Relaxed structures from a DFT study of CH3CCHC adsorbed on Al/Ir-terminated IrAl(110)

They can include metastable forms and reference structures, such as a clean host or a free molecule. Learned potentials proposed many of the starting structures, and made any amorphous part.

A slab (Al32C4H4Ir32), relaxed in rev-vdW-DF2 with the first 32 atoms held:
72
Lattice="10.4141 0 0 -3.4714 9.8185 0 0 0 22.5" pbc="T T F"
Ir 0.868 1.227 6
Al 3.471 1.227 6
Ir 6.075 1.227 6
Al 8.678 1.227 6
Al 0 3.682 6
Ir 2.603 3.682 6
Al 5.207 3.682 6
Ir 7.81 3.682 6
Ir -0.868 6.136 6
Al 1.736 6.136 6
Ir 4.339 6.136 6
Al 6.943 6.136 6
Al -1.736 8.591 6
Ir 0.868 8.591 6
Al 3.471 8.591 6
Ir 6.075 8.591 6
Al 0 0 8.126
Ir 2.603 0 8.126
Al 5.207 0 8.126
Ir 7.81 0 8.126
Ir -0.868 2.455 8.126
Al 1.736 2.455 8.126
Ir 4.339 2.455 8.126
Al 6.943 2.455 8.126
Al -1.736 4.909 8.126
Ir 0.868 4.909 8.126
Al 3.471 4.909 8.126
Ir 6.075 4.909 8.126
Ir -2.603 7.364 8.126
Al 0 7.364 8.126
Ir 2.603 7.364 8.126
Al 5.207 7.364 8.126
Ir 0.915 1.184 10.236
Ir 6.034 1.259 10.22
Ir 2.648 3.654 10.221
Ir 7.811 3.686 10.198
Ir -0.868 6.133 10.196
Ir 4.342 6.138 10.198
Ir 0.81 8.622 10.236
Ir 6.071 8.591 10.196
Al 3.477 1.235 10.323
Al 8.679 1.23 10.262
Al 0.008 3.676 10.27
Al 5.224 3.705 10.299
Al 1.737 6.138 10.262
Al 6.945 6.141 10.259
Al -1.759 8.559 10.254
Al 3.463 8.596 10.27
Ir 7.815 0.014 12.27
Ir 9.546 2.446 12.272
Ir 0.878 4.92 12.27
Ir 6.112 4.967 12.286
Ir 2.592 7.361 12.272
Ir 7.805 7.358 12.277
Al 1.688 2.519 12.443
Al 1.81 9.795 12.443
Ir 2.602 0.005 12.529
Ir 4.367 2.492 12.475
Al 6.976 2.473 12.472
Al -1.713 4.905 12.545
Al 3.475 4.946 12.478
Al -0.001 7.315 12.492
Al 5.192 7.386 12.545
Al 6.893 9.803 12.493
C 3.001 0.566 14.197
C 4.347 2.419 14.509
C 3.594 1.394 15.116
H 5.11 4.373 15.063
C 5.103 3.335 15.427
H 6.164 3.025 15.454
H 3.497 1.257 16.198
H 4.716 3.298 16.458

A slab (Al32C4H4Ir32), relaxed in rev-vdW-DF2 with the first 32 atoms held:
72
Lattice="10.4141 0 0 -3.4714 9.8185 0 0 0 22.5" pbc="T T F"
Ir 0.868 1.227 6
Al 3.471 1.227 6
Ir 6.075 1.227 6
Al 8.678 1.227 6
Al 0 3.682 6
Ir 2.603 3.682 6
Al 5.207 3.682 6
Ir 7.81 3.682 6
Ir -0.868 6.136 6
Al 1.736 6.136 6
Ir 4.339 6.136 6
Al 6.943 6.136 6
Al -1.736 8.591 6
Ir 0.868 8.591 6
Al 3.471 8.591 6
Ir 6.075 8.591 6
Al 0 0 8.126
Ir 2.603 0 8.126
Al 5.207 0 8.126
Ir 7.81 0 8.126
Ir -0.868 2.455 8.126
Al 1.736 2.455 8.126
Ir 4.339 2.455 8.126
Al 6.943 2.455 8.126
Al -1.736 4.909 8.126
Ir 0.868 4.909 8.126
Al 3.471 4.909 8.126
Ir 6.075 4.909 8.126
Ir -2.603 7.364 8.126
Al 0 7.364 8.126
Ir 2.603 7.364 8.126
Al 5.207 7.364 8.126
Ir 0.857 1.232 10.207
Ir 6.101 1.211 10.219
Ir 2.589 3.685 10.191
Al 5.206 3.691 10.241
Ir 7.811 3.682 10.2
Ir -0.872 6.143 10.201
Ir 4.324 6.138 10.194
Ir 0.874 8.591 10.226
Ir 6.043 8.626 10.228
Al 3.465 1.236 10.271
Al 8.677 1.231 10.309
Al -0.012 3.679 10.259
Al 1.713 6.125 10.259
Al 6.936 6.146 10.275
Al -1.738 8.583 10.26
Al 3.481 8.591 10.282
Ir 2.534 0.005 12.26
Ir -0.87 2.482 12.294
Ir 4.35 2.514 12.253
Ir 0.822 4.9 12.258
Ir 6.061 4.898 12.272
Ir 2.62 7.311 12.263
Ir -2.587 7.378 12.28
Al 5.127 0.124 12.448
Ir 4.289 9.707 12.449
Al 10.362 0.012 12.521
Al 1.744 2.467 12.515
Al 6.953 2.478 12.454
Al 3.459 4.905 12.495
Al 8.656 4.934 12.535
Al 5.229 7.313 12.497
Al -0.053 7.336 12.796
C 1.542 8.155 13.725
C 3.383 9.775 14.279
C 2.134 9.142 14.562
H 7.969 1.659 15.075
C 7.456 0.746 15.41
H 1.599 9.455 15.472
H 8.234 0.12 15.883
H 6.713 0.997 16.185

A slab (Al32C4H4Ir32), relaxed in rev-vdW-DF2 with the first 32 atoms held:
72
Lattice="10.4141 0 0 -3.4714 9.8185 0 0 0 22.5" pbc="T T F"
Ir 0.868 1.227 6
Al 3.471 1.227 6
Ir 6.075 1.227 6
Al 8.678 1.227 6
Al 0 3.682 6
Ir 2.603 3.682 6
Al 5.207 3.682 6
Ir 7.81 3.682 6
Ir -0.868 6.136 6
Al 1.736 6.136 6
Ir 4.339 6.136 6
Al 6.943 6.136 6
Al -1.736 8.591 6
Ir 0.868 8.591 6
Al 3.471 8.591 6
Ir 6.075 8.591 6
Al 0 0 8.126
Ir 2.603 0 8.126
Al 5.207 0 8.126
Ir 7.81 0 8.126
Ir -0.868 2.455 8.126
Al 1.736 2.455 8.126
Ir 4.339 2.455 8.126
Al 6.943 2.455 8.126
Al -1.736 4.909 8.126
Ir 0.868 4.909 8.126
Al 3.471 4.909 8.126
Ir 6.075 4.909 8.126
Ir -2.603 7.364 8.126
Al 0 7.364 8.126
Ir 2.603 7.364 8.126
Al 5.207 7.364 8.126
Ir 0.861 1.23 10.199
Al 3.464 1.228 10.248
Ir 6.08 1.229 10.194
Ir 7.818 3.664 10.189
Ir -0.851 6.119 10.221
Ir 4.321 6.134 10.24
Al 6.944 6.139 10.231
Ir 0.877 8.599 10.205
Al 3.482 8.601 10.225
Ir 6.068 8.599 10.186
Al 8.671 1.22 10.271
Al -0.004 3.67 10.274
Ir 2.573 3.721 10.259
Al 5.207 3.676 10.278
Al 1.724 6.156 10.288
Al -1.719 8.586 10.278
Ir 7.78 7.367 12.242
Ir 2.588 0.021 12.277
Ir 4.342 2.384 12.265
Ir 9.529 2.432 12.278
Ir 6.153 4.928 12.252
Ir 2.503 7.441 12.326
Ir 4.294 9.777 12.268
Al -1.734 4.918 12.424
Ir 0.834 4.957 12.389
Al 6.929 2.436 12.499
Al 1.734 2.464 12.48
Al 5.202 7.35 12.482
Al 6.916 9.803 12.492
Al 3.722 4.764 12.624
Al 1.688 9.808 12.585
Al -0.111 7.51 12.953
C 2.435 5.85 13.593
C 0.098 6.088 14.361
C 1.384 5.498 14.495
H -1.987 5.827 14.983
H 1.557 4.715 15.248
C -0.963 5.622 15.331
H -0.881 4.552 15.588
H -0.837 6.204 16.262

A slab (Al32C4H4Ir32), relaxed in rev-vdW-DF2 with the first 32 atoms held:
72
Lattice="10.4141 0 0 -3.4714 9.8185 0 0 0 22.5" pbc="T T F"
Ir 0.868 1.227 6
Al 3.471 1.227 6
Ir 6.075 1.227 6
Al 8.678 1.227 6
Al 0 3.682 6
Ir 2.603 3.682 6
Al 5.207 3.682 6
Ir 7.81 3.682 6
Ir -0.868 6.136 6
Al 1.736 6.136 6
Ir 4.339 6.136 6
Al 6.943 6.136 6
Al -1.736 8.591 6
Ir 0.868 8.591 6
Al 3.471 8.591 6
Ir 6.075 8.591 6
Al 0 0 8.126
Ir 2.603 0 8.126
Al 5.207 0 8.126
Ir 7.81 0 8.126
Ir -0.868 2.455 8.126
Al 1.736 2.455 8.126
Ir 4.339 2.455 8.126
Al 6.943 2.455 8.126
Al -1.736 4.909 8.126
Ir 0.868 4.909 8.126
Al 3.471 4.909 8.126
Ir 6.075 4.909 8.126
Ir -2.603 7.364 8.126
Al 0 7.364 8.126
Ir 2.603 7.364 8.126
Al 5.207 7.364 8.126
Ir 0.867 1.232 10.206
Ir 6.104 1.207 10.236
Ir 2.658 3.643 10.232
Ir 7.81 3.696 10.191
Ir -0.871 6.139 10.195
Ir 4.335 6.136 10.206
Ir 0.854 8.587 10.191
Ir 6.006 8.64 10.243
Al 3.473 1.22 10.3
Al 8.696 1.258 10.273
Al 0.017 3.693 10.261
Al 5.214 3.682 10.302
Al 1.731 6.117 10.261
Al 6.94 6.161 10.259
Al -1.761 8.585 10.258
Al 3.449 8.564 10.273
Ir -0.849 2.505 12.275
Ir 0.863 4.913 12.279
Ir 6.084 4.976 12.283
Ir 2.562 7.33 12.274
Ir 7.787 7.381 12.274
Ir -0.929 9.787 12.282
Ir 7.747 0.046 12.449
Al 6.976 2.616 12.403
Al 1.595 9.73 12.403
Al 10.393 0.009 12.498
Ir 4.339 2.449 12.48
Al 1.733 2.465 12.509
Al 3.462 4.908 12.505
Al 5.191 7.381 12.498
Al -1.722 4.96 12.567
Al -0.044 7.334 12.567
C 6.901 0.644 13.953
C 4.9 2.02 14.385
C 6.015 1.255 14.819
H 3.782 3.593 15.364
H 3.066 1.988 15.484
C 4.027 2.531 15.503
H 6.19 1.122 15.896
H 4.487 2.39 16.495

A slab (Al32C4H4Ir32), relaxed in rev-vdW-DF2 with the first 32 atoms held:
72
Lattice="10.4141 0 0 -3.4714 9.8185 0 0 0 22.5" pbc="T T F"
Ir 0.868 1.227 6
Al 3.471 1.227 6
Ir 6.075 1.227 6
Al 8.678 1.227 6
Al 0 3.682 6
Ir 2.603 3.682 6
Al 5.207 3.682 6
Ir 7.81 3.682 6
Ir -0.868 6.136 6
Al 1.736 6.136 6
Ir 4.339 6.136 6
Al 6.943 6.136 6
Al -1.736 8.591 6
Ir 0.868 8.591 6
Al 3.471 8.591 6
Ir 6.075 8.591 6
Al 0 0 8.126
Ir 2.603 0 8.126
Al 5.207 0 8.126
Ir 7.81 0 8.126
Ir -0.868 2.455 8.126
Al 1.736 2.455 8.126
Ir 4.339 2.455 8.126
Al 6.943 2.455 8.126
Al -1.736 4.909 8.126
Ir 0.868 4.909 8.126
Al 3.471 4.909 8.126
Ir 6.075 4.909 8.126
Ir -2.603 7.364 8.126
Al 0 7.364 8.126
Ir 2.603 7.364 8.126
Al 5.207 7.364 8.126
Ir 0.916 1.183 10.236
Ir 6.033 1.26 10.222
Ir 2.646 3.655 10.219
Ir 7.811 3.685 10.198
Ir -0.867 6.133 10.196
Ir 4.343 6.138 10.198
Ir 0.81 8.622 10.236
Ir 6.071 8.59 10.196
Al 3.477 1.236 10.323
Al 8.679 1.23 10.262
Al 0.007 3.676 10.27
Al 5.223 3.706 10.298
Al 1.737 6.139 10.262
Al 6.946 6.141 10.259
Al -1.758 8.559 10.255
Al 3.463 8.597 10.27
Ir 7.817 0.013 12.27
Ir 9.547 2.443 12.272
Ir 0.879 4.919 12.27
Ir 6.116 4.964 12.286
Ir 2.594 7.362 12.271
Ir 7.806 7.357 12.277
Al 1.688 2.517 12.442
Al 1.812 9.796 12.444
Ir 2.609 0.001 12.529
Ir 4.364 2.495 12.475
Al 6.975 2.471 12.48
Al -1.711 4.903 12.546
Al 3.477 4.947 12.471
Al 0.001 7.312 12.494
Al 5.195 7.384 12.545
Al 6.897 9.801 12.492
C 3 0.568 14.197
C 4.29 2.46 14.509
C 3.577 1.407 15.115
H 5.848 3.87 15.054
C 4.885 3.489 15.425
H 4.213 4.368 15.465
H 3.477 1.273 16.198
H 4.999 3.109 16.454
